Relaxed surfaces of TiAlGaGe (P4/nmm)

Miller indices refer to the conventional cell with roughly a = 3.7 Å, c = 8.7 Å. A slab's termination, or an adsorbate's site, needn't be the most stable one. Unless it was free, the lattice is the bulk crystal's, which may come from another functional.

A (001) slab (4 Al, 4 Ga, 4 Ge and 4 Ti atoms), relaxed in LDA with the first 8 atoms held:
16
Lattice="3.7045 0 0 0 3.7045 0 0 0 29.8922" pbc="T T F"
Ge 0.926 0.926 11.59
Ti 2.778 2.778 11.744
Ga 2.778 0.926 13.879
Ga 0.926 2.778 13.879
Ti 0.926 0.926 16.014
Ge 2.778 2.778 16.167
Al 2.778 0.926 18.21
Al 0.926 2.778 18.21
Ge 2.778 2.778 7.145
Ti 0.926 0.926 7.423
Al 2.778 0.926 9.493
Al 0.926 2.778 9.493
Ti 2.778 2.778 20.333
Ge 0.926 0.926 20.493
Ga 2.778 0.926 22.666
Ga 0.926 2.778 22.666

A (112) slab (10 Al, 10 Ga, 10 Ge and 10 Ti atoms), relaxed in LDA:
40
Lattice="5.239 0 0 0 10.1245 0 0 0 23.7933" pbc="T T F"
Ge 0 9.613 7.044
Ge 0 4.683 7.114
Al 1.329 7.33 7.248
Al 3.91 7.33 7.248
Ga 1.324 2.248 7.377
Ga 3.915 2.248 7.377
Ti 2.619 4.713 7.503
Ti 2.619 9.841 7.536
Ge 2.619 8.361 9.543
Ga 1.29 0.928 9.633
Ga 3.949 0.928 9.633
Al 1.292 5.979 9.565
Al 3.947 5.979 9.565
Ti 0 3.448 9.688
Ge 2.619 3.454 9.66
Ti 0 8.567 9.653
Ge 0 7.164 11.82
Ti 2.619 2.15 11.905
Al 1.321 4.703 11.897
Al 3.918 4.703 11.897
Ti 2.619 7.255 11.888
Ga 1.321 9.765 11.897
Ga 3.918 9.765 11.897
Ge 0 2.241 11.973
Ti 0 0.838 14.14
Ti 0 5.957 14.106
Ge 2.619 5.951 14.133
Al 1.292 3.426 14.228
Al 3.947 3.426 14.228
Ga 1.29 8.477 14.16
Ga 3.949 8.477 14.16
Ge 2.619 1.044 14.251
Ti 2.619 4.693 16.29
Ti 2.619 9.688 16.258
Ga 1.324 7.158 16.416
Ga 3.915 7.158 16.416
Al 1.329 2.075 16.546
Al 3.91 2.075 16.546
Ge 0 4.723 16.679
Ge 0 9.917 16.749

A (111) slab (20 Al, 20 Ga, 20 Ge and 20 Ti atoms), relaxed in LDA:
80
Lattice="5.239 0 0 0 18.1019 0 0 0 27.2369" pbc="T T F"
Ga 1.29 3.123 7.594
Ga 3.949 3.123 7.594
Ge 0 0.529 7.758
Ge 2.619 9.608 7.782
Ti 2.619 0.889 8.199
Ti 0 9.79 8.167
Al 1.285 7.419 8.454
Al 3.954 7.419 8.454
Al 1.336 16.525 8.496
Al 3.903 16.525 8.496
Ge 2.619 5.11 8.915
Ge 0 14.066 8.948
Ti 0 4.908 9.282
Ti 2.619 14.085 9.335
Ga 1.324 11.696 9.481
Ga 3.915 11.696 9.481
Ga 1.312 2.503 10.046
Ga 3.927 2.503 10.046
Ge 0 9.009 10.485
Ti 2.619 9.163 10.519
Ge 2.619 18.036 10.51
Ti 0 0.137 10.58
Al 1.329 6.7 11.042
Al 3.91 6.7 11.042
Al 1.289 15.777 11.068
Al 3.95 15.777 11.068
Ti 0 13.355 11.717
Ge 2.619 13.376 11.714
Ti 2.619 4.276 11.768
Ge 0 4.356 11.752
Ga 1.301 10.947 12.155
Ga 3.938 10.947 12.155
Ga 1.314 1.813 12.53
Ga 3.925 1.813 12.53
Ge 2.619 8.361 12.95
Ti 0 8.475 12.991
Ge 0 17.402 13.009
Ti 2.619 17.534 13.066
Al 1.301 6.018 13.618
Al 3.938 6.018 13.618
Al 1.324 15.069 13.618
Al 3.915 15.069 13.618
Ti 0 3.562 14.246
Ti 2.619 12.605 14.171
Ge 0 12.737 14.228
Ge 2.619 3.676 14.287
Ga 1.314 10.224 14.707
Ga 3.925 10.224 14.707
Ga 1.301 1.09 15.082
Ga 3.938 1.09 15.082
Ge 0 7.681 15.485
Ti 2.619 7.76 15.469
Ti 0 16.784 15.52
Ge 2.619 16.763 15.523
Al 1.329 5.337 16.195
Al 3.91 5.337 16.195
Al 1.289 14.362 16.169
Al 3.95 14.362 16.169
Ti 2.619 2.874 16.718
Ti 0 11.899 16.657
Ge 2.619 12.103 16.727
Ge 0 3.028 16.752
Ga 1.312 9.534 17.191
Ga 3.927 9.534 17.191
Ga 1.324 0.341 17.756
Ga 3.915 0.341 17.756
Ti 2.619 16.053 17.902
Ti 0 7.129 17.955
Ge 2.619 6.927 18.322
Ge 0 16.073 18.289
Al 1.336 13.614 18.741
Al 3.903 13.614 18.741
Al 1.285 4.618 18.782
Al 3.954 4.618 18.782
Ti 2.619 11.148 19.038
Ti 0 2.247 19.07
Ge 2.619 2.429 19.455
Ge 0 11.508 19.479
Ga 1.29 8.914 19.643
Ga 3.949 8.914 19.643

A (113) slab (24 Al, 24 Ga, 24 Ge and 24 Ti atoms), relaxed in LDA:
96
Lattice="5.239 0 0 0 23.3934 0 0 0 26.3413" pbc="T T F"
Ga 1.28 1.551 7.221
Ga 3.959 1.551 7.221
Ge 0 3.938 7.623
Ge 2.619 15.695 7.755
Ti 2.619 3.816 7.967
Ti 0 15.527 7.997
Al 1.334 6.39 8.198
Al 3.905 6.39 8.198
Al 1.283 18.079 8.193
Al 3.955 18.079 8.193
Ge 0 8.63 8.394
Ge 2.619 20.305 8.383
Ti 2.619 8.796 8.934
Ti 0 20.479 8.91
Ga 1.29 22.961 9.026
Ga 3.949 22.961 9.026
Ga 1.343 11.232 9.196
Ga 3.896 11.232 9.196
Ge 0 13.473 9.422
Ge 2.619 2.027 9.73
Ti 2.619 13.788 9.73
Ti 0 2.127 9.828
Al 1.299 4.614 10.213
Al 3.94 4.614 10.213
Al 1.308 16.279 10.214
Al 3.931 16.279 10.214
Ge 2.619 6.964 10.642
Ge 0 18.631 10.626
Ti 0 7.13 10.77
Ti 2.619 18.804 10.756
Ga 1.327 21.286 11.137
Ga 3.912 21.286 11.137
Ga 1.293 9.581 11.218
Ga 3.946 9.581 11.218
Ge 0 0.351 11.645
Ti 2.619 0.367 11.702
Ti 0 12.072 11.737
Ge 2.619 12.097 11.671
Al 1.314 2.883 12.197
Al 3.925 2.883 12.197
Al 1.292 14.546 12.158
Al 3.947 14.546 12.158
Ge 0 5.323 12.633
Ge 2.619 16.978 12.596
Ti 2.619 5.395 12.722
Ti 0 17.068 12.714
Ga 1.299 19.566 13.138
Ga 3.939 19.566 13.138
Ga 1.32 7.862 13.203
Ga 3.919 7.862 13.203
Ti 2.619 10.359 13.627
Ti 0 22.033 13.619
Ge 0 10.45 13.745
Ge 2.619 22.105 13.708
Al 1.305 1.152 14.144
Al 3.934 1.152 14.144
Al 1.328 12.882 14.183
Al 3.911 12.882 14.183
Ti 0 3.667 14.639
Ti 2.619 15.356 14.604
Ge 2.619 3.684 14.697
Ge 0 15.331 14.67
Ga 1.326 17.846 15.123
Ga 3.913 17.846 15.123
Ga 1.292 6.142 15.205
Ga 3.946 6.142 15.205
Ti 0 8.624 15.585
Ti 2.619 20.298 15.571
Ge 2.619 8.797 15.715
Ge 0 20.464 15.699
Al 1.311 11.149 16.128
Al 3.928 11.149 16.128
Al 1.321 22.814 16.128
Al 3.918 22.814 16.128
Ti 2.619 1.908 16.514
Ge 0 2.007 16.611
Ti 0 13.64 16.612
Ge 2.619 13.954 16.919
Ga 1.277 16.196 17.145
Ga 3.962 16.196 17.145
Ga 1.329 4.467 17.316
Ga 3.91 4.467 17.316
Ti 2.619 6.949 17.431
Ti 0 18.632 17.408
Ge 2.619 18.798 17.947
Ge 0 7.123 17.958
Al 1.336 9.349 18.148
Al 3.903 9.349 18.148
Al 1.285 21.038 18.144
Al 3.954 21.038 18.144
Ti 2.619 11.9 18.345
Ti 0 0.219 18.374
Ge 0 11.733 18.586
Ge 2.619 0.097 18.719
Ga 1.339 2.484 19.12
Ga 3.9 2.484 19.12
